Relaxed point defects in LaCu5P3 (Cmcm)

Each is one defect in a periodic cell, named by the atoms that it adds and removes. Nearby atoms may have rearranged, and its site needn't be the most stable one. Unless it was free, the lattice is the bulk crystal's, which may come from another functional.

One interstitial He atom (Cu20HeLa4P12), relaxed in r2SCAN with the lattice free:
37
Lattice="-1.9217 -6.1218 -0.0573 3.8492 0.1064 11.5641 -15.4031 -0.2071 -23.1261" pbc="T T T"
Cu -13.504 -0.668 -18.981
Cu -13.455 -6.201 -17.384
P -13.454 -1.61 -16.734
Cu -13.462 -3.899 -16.557
P -13.455 -4.853 -14.451
La -11.536 -2.15 -14.42
Cu -11.538 -5.567 -13.252
Cu -9.605 -3.957 -12.277
P -9.608 -1.649 -12.141
Cu -11.52 -0.159 -11.556
P -11.555 -4.766 -11.006
Cu -11.515 -2.471 -10.793
Cu -9.616 -0.853 -9.868
La -9.599 -4.545 -8.906
P -7.65 -1.469 -8.646
He -9.595 -2.916 -7.438
Cu -5.736 -0.682 -7.417
P -7.678 -4.644 -6.391
Cu -7.515 -2.326 -6.413
Cu -5.763 -6.118 -5.797
P -5.751 -1.488 -5.088
Cu -5.754 -3.798 -5.042
Cu -7.681 -5.439 -4.135
P -5.752 -4.745 -2.899
La -3.822 -2.064 -2.859
Cu -3.813 -5.465 -1.697
Cu -1.9 -3.818 -0.712
P -1.892 -1.526 -0.588
Cu -3.832 -0.121 -0.099
P -3.801 -4.648 0.544
Cu -3.835 -2.369 0.776
Cu -1.88 -0.7 1.663
La -1.902 -4.047 2.875
P 0.002 -1.366 2.926
Cu -0.138 -2.231 5.146
P 0.02 -4.52 5.196
Cu 0.02 -5.385 7.42
